Relaxed structures: Li2O

A uniaxial stress strained Li2O along [010]. Positive strain is tensile. The atoms and the rest of the lattice relaxed, so that the only stress is the imposed one.

Li2O (Pnma), relaxed in r2SCAN+D4 (our DFT code):
{"group": "Pnma", "cell": {"a": 5.041, "b": 3.08, "c": 5.794}, "sites": [["Li", "4c", 0.0115, 0.25, 0.8404], ["Li", "4c", 0.1413, 0.25, 0.4203], ["O", "4c", 0.2457, 0.75, 0.5999]]}

Li2O (Pnma), -1% uniaxial strain along [010], relaxed in r2SCAN (our DFT code):
{"group": "Pnma", "cell": {"a": 5.059, "b": 3.059, "c": 5.823}, "sites": [["Li", "4c", 0.0123, 0.25, 0.8404], ["Li", "4c", 0.1414, 0.25, 0.4211], ["O", "4c", 0.2457, 0.75, 0.6013]]}

Li2O (Pnma), -1% uniaxial strain along [010], relaxed in PBEsol (our DFT code):
{"group": "Pnma", "cell": {"a": 5.066, "b": 3.061, "c": 5.836}, "sites": [["Li", "4c", 0.0134, 0.25, 0.8402], ["Li", "4c", 0.1417, 0.25, 0.4215], ["O", "4c", 0.2457, 0.75, 0.6019]]}

Li2O (Pnma), -1% uniaxial strain along [010], relaxed in r2SCAN+D4 (our DFT code):
{"group": "Pnma", "cell": {"a": 5.046, "b": 3.049, "c": 5.804}, "sites": [["Li", "4c", 0.0129, 0.25, 0.8398], ["Li", "4c", 0.1416, 0.25, 0.4213], ["O", "4c", 0.2455, 0.75, 0.6016]]}

Li2O (Pnma), -1% uniaxial strain along [010], relaxed in AM05 (SIESTA):
{"group": "Pnma", "cell": {"a": 5.144, "b": 3.096, "c": 5.907}, "sites": [["Li", "4c", 0.017, 0.25, 0.8372], ["Li", "4c", 0.1433, 0.25, 0.4223], ["O", "4c", 0.244, 0.75, 0.6039]]}

Li2O (Pnma), -0.5% uniaxial strain along [010], relaxed in r2SCAN (our DFT code):
{"group": "Pnma", "cell": {"a": 5.057, "b": 3.074, "c": 5.818}, "sites": [["Li", "4c", 0.0116, 0.25, 0.8407], ["Li", "4c", 0.1412, 0.25, 0.4206], ["O", "4c", 0.2458, 0.75, 0.6004]]}

Li2O (Pnma), -0.5% uniaxial strain along [010], relaxed in PBEsol (our DFT code):
{"group": "Pnma", "cell": {"a": 5.064, "b": 3.076, "c": 5.831}, "sites": [["Li", "4c", 0.0127, 0.25, 0.8404], ["Li", "4c", 0.1416, 0.25, 0.421], ["O", "4c", 0.2458, 0.75, 0.6011]]}

Li2O (Pnma), -0.5% uniaxial strain along [010], relaxed in r2SCAN+D4 (our DFT code):
{"group": "Pnma", "cell": {"a": 5.043, "b": 3.065, "c": 5.799}, "sites": [["Li", "4c", 0.0122, 0.25, 0.8401], ["Li", "4c", 0.1415, 0.25, 0.4208], ["O", "4c", 0.2456, 0.75, 0.6007]]}

Li2O (Pnma), -0.5% uniaxial strain along [010], relaxed in AM05 (SIESTA):
{"group": "Pnma", "cell": {"a": 5.142, "b": 3.112, "c": 5.901}, "sites": [["Li", "4c", 0.0166, 0.25, 0.8374], ["Li", "4c", 0.1431, 0.25, 0.4218], ["O", "4c", 0.2441, 0.75, 0.6031]]}

Li2O (Pnma), +0.5% uniaxial strain along [010], relaxed in r2SCAN (our DFT code):
{"group": "Pnma", "cell": {"a": 5.052, "b": 3.105, "c": 5.808}, "sites": [["Li", "4c", 0.0101, 0.25, 0.8413], ["Li", "4c", 0.1408, 0.25, 0.4195], ["O", "4c", 0.246, 0.75, 0.5986]]}

Li2O (Pnma), +0.5% uniaxial strain along [010], relaxed in PBEsol (our DFT code):
{"group": "Pnma", "cell": {"a": 5.059, "b": 3.107, "c": 5.821}, "sites": [["Li", "4c", 0.0114, 0.25, 0.841], ["Li", "4c", 0.1412, 0.25, 0.4199], ["O", "4c", 0.2459, 0.75, 0.5993]]}

Li2O (Pnma), +0.5% uniaxial strain along [010], relaxed in r2SCAN+D4 (our DFT code):
{"group": "Pnma", "cell": {"a": 5.039, "b": 3.095, "c": 5.789}, "sites": [["Li", "4c", 0.0107, 0.25, 0.8407], ["Li", "4c", 0.1411, 0.25, 0.4197], ["O", "4c", 0.2458, 0.75, 0.599]]}

Li2O (Pnma), +0.5% uniaxial strain along [010], relaxed in AM05 (SIESTA):
{"group": "Pnma", "cell": {"a": 5.138, "b": 3.143, "c": 5.888}, "sites": [["Li", "4c", 0.0158, 0.25, 0.8377], ["Li", "4c", 0.1429, 0.25, 0.4208], ["O", "4c", 0.244, 0.75, 0.6014]]}

Li2O (Pnma), +1% uniaxial strain along [010], relaxed in r2SCAN (our DFT code):
{"group": "Pnma", "cell": {"a": 5.05, "b": 3.121, "c": 5.803}, "sites": [["Li", "4c", 0.0094, 0.25, 0.8416], ["Li", "4c", 0.1406, 0.25, 0.419], ["O", "4c", 0.2461, 0.75, 0.5977]]}

Li2O (Pnma), +1% uniaxial strain along [010], relaxed in PBEsol (our DFT code):
{"group": "Pnma", "cell": {"a": 5.057, "b": 3.123, "c": 5.815}, "sites": [["Li", "4c", 0.0107, 0.25, 0.8412], ["Li", "4c", 0.141, 0.25, 0.4194], ["O", "4c", 0.246, 0.75, 0.5984]]}

Li2O (Pnma), +1% uniaxial strain along [010], relaxed in r2SCAN+D4 (our DFT code):
{"group": "Pnma", "cell": {"a": 5.037, "b": 3.111, "c": 5.784}, "sites": [["Li", "4c", 0.01, 0.25, 0.8409], ["Li", "4c", 0.1409, 0.25, 0.4192], ["O", "4c", 0.2459, 0.75, 0.5981]]}

Li2O (Pnma), +1% uniaxial strain along [010], relaxed in AM05 (SIESTA):
{"group": "Pnma", "cell": {"a": 5.136, "b": 3.159, "c": 5.882}, "sites": [["Li", "4c", 0.0152, 0.25, 0.8379], ["Li", "4c", 0.1427, 0.25, 0.4203], ["O", "4c", 0.2441, 0.75, 0.6005]]}

Li2O (Pnma), +1% uniaxial strain along [010], other dimensions held, relaxed in r2SCAN (our DFT code):
{"group": "Pnma", "cell": {"a": 5.055, "b": 3.121, "c": 5.813}, "sites": [["Li", "4c", 0.0091, 0.25, 0.8419], ["Li", "4c", 0.1404, 0.25, 0.4189], ["O", "4c", 0.2462, 0.75, 0.5977]]}

Li2O (Pnma), +1% uniaxial strain along [010], other dimensions held, relaxed in PBEsol (our DFT code):
{"group": "Pnma", "cell": {"a": 5.061, "b": 3.123, "c": 5.826}, "sites": [["Li", "4c", 0.0104, 0.25, 0.8416], ["Li", "4c", 0.1408, 0.25, 0.4193], ["O", "4c", 0.2461, 0.75, 0.5984]]}

Li2O (Pnma), +1% uniaxial strain along [010], other dimensions held, relaxed in r2SCAN+D4 (our DFT code):
{"group": "Pnma", "cell": {"a": 5.041, "b": 3.111, "c": 5.794}, "sites": [["Li", "4c", 0.0097, 0.25, 0.8413], ["Li", "4c", 0.1408, 0.25, 0.4192], ["O", "4c", 0.246, 0.75, 0.5981]]}

Li2O (Pnma), +1% uniaxial strain along [010], other dimensions held, relaxed in AM05 (SIESTA):
{"group": "Pnma", "cell": {"a": 5.14, "b": 3.159, "c": 5.894}, "sites": [["Li", "4c", 0.0151, 0.25, 0.8381], ["Li", "4c", 0.1426, 0.25, 0.4203], ["O", "4c", 0.2442, 0.75, 0.6006]]}
